Relaxed crystal structures

Zn2SnSiAs4 (I-4), relaxed in HSEsol:
{"group": "I-4", "cell": {"a": 5.699, "c": 11.26}, "sites": [["Zn", "2a", 0, 0, 0], ["Zn", "2c", 0, 0.5, 0.25], ["Sn", "2b", 0, 0, 0.5], ["Si", "2d", 0, 0.5, 0.75], ["As", "8g", 0.2303, 0.2468, 0.8674]]}
